Relaxed crystal structures

MgSn2Te3 (P-3m1), relaxed in r2SCAN+rVV10:
{"group": "P-3m1", "cell": {"a": 4.397, "c": 10.763}, "sites": [["Mg", "1a", 0, 0, 0], ["Sn", "2d", "1/3", "2/3", 0.6719], ["Te", "2d", "1/3", "2/3", 0.1499], ["Te", "1b", 0, 0, 0.5]]}

Ag2MgSnTe4 (I-4), relaxed in r2SCAN+rVV10:
{"group": "I-4", "cell": {"a": 6.453, "c": 12.692}, "sites": [["Ag", "2a", 0, 0, 0], ["Ag", "2c", 0, 0.5, 0.25], ["Mg", "2d", 0, 0.5, 0.75], ["Sn", "2b", 0, 0, 0.5], ["Te", "8g", 0.25, 0.2519, 0.1259]]}

Ag2MgGeTe4 (I-4), relaxed in r2SCAN+rVV10:
{"group": "I-4", "cell": {"a": 6.37, "c": 12.38}, "sites": [["Ag", "2a", 0, 0, 0], ["Ag", "2c", 0, 0.5, 0.25], ["Mg", "2d", 0, 0.5, 0.75], ["Ge", "2b", 0, 0, 0.5], ["Te", "8g", 0.2614, 0.2642, 0.1211]]}

AgCuMgGeTe4 (I-4), relaxed in r2SCAN+rVV10:
{"group": "I-4", "cell": {"a": 6.283, "c": 11.997}, "sites": [["Ag", "2a", 0, 0, 0], ["Cu", "2c", 0, 0.5, 0.25], ["Mg", "2d", 0, 0.5, 0.75], ["Ge", "2b", 0, 0, 0.5], ["Te", "8g", 0.2464, 0.2763, 0.1277]]}

AgMgAuSiTe4 (I-4), relaxed in r2SCAN+rVV10:
{"group": "I-4", "cell": {"a": 6.312, "c": 12.209}, "sites": [["Ag", "2a", 0, 0, 0], ["Au", "2c", 0, 0.5, 0.25], ["Mg", "2d", 0, 0.5, 0.75], ["Si", "2b", 0, 0, 0.5], ["Te", "8g", 0.2638, 0.2712, 0.1194]]}

Ag3Mg2AuGe2Te8 (P-4), relaxed in r2SCAN+rVV10:
{"group": "P-4", "cell": {"a": 6.352, "c": 12.382}, "sites": [["Au", "1a", 0, 0, 0], ["Ag", "1d", 0.5, 0.5, 0.5], ["Ag", "2g", 0, 0.5, 0.7496], ["Mg", "1b", 0, 0, 0.5], ["Mg", "1c", 0.5, 0.5, 0], ["Ge", "2g", 0, 0.5, 0.2485], ["Te", "4h", 0.2571, 0.7652, 0.8727], ["Te", "4h", 0.761, 0.2646, 0.3705]]}

Ag2MgGeTe4 (Pc), relaxed in r2SCAN+rVV10:
{"group": "Pn", "cell": {"a": 7.354, "b": 7.68, "c": 8.89, "beta": 90}, "sites": [["Ag", "2a", 0, 0.3263, 0.25], ["Ag", "2a", -0.0168, 0.8478, -0.0044], ["Mg", "2a", -0.0081, 0.3193, 0.7386], ["Ge", "2a", -0.0126, 0.8245, 0.4943], ["Te", "2a", 0.3733, 0.3336, 0.2361], ["Te", "2a", 0.3722, 0.333, 0.7532], ["Te", "2a", 0.3621, 0.8597, -0.0093], ["Te", "2a", 0.3414, 0.8183, 0.4975]]}

Ag2MgGeTe4 (R-3m), relaxed in r2SCAN+rVV10:
{"group": "R-3m", "cell": {"a": 4.138, "c": 40.492}, "sites": [["Mg", "3a", 0, 0, 0], ["Ge", "3b", 0, 0, 0.5], ["Ag", "6c", 0, 0, 0.2498], ["Te", "6c", 0, 0, 0.3753], ["Te", "6c", 0, 0, 0.126]]}
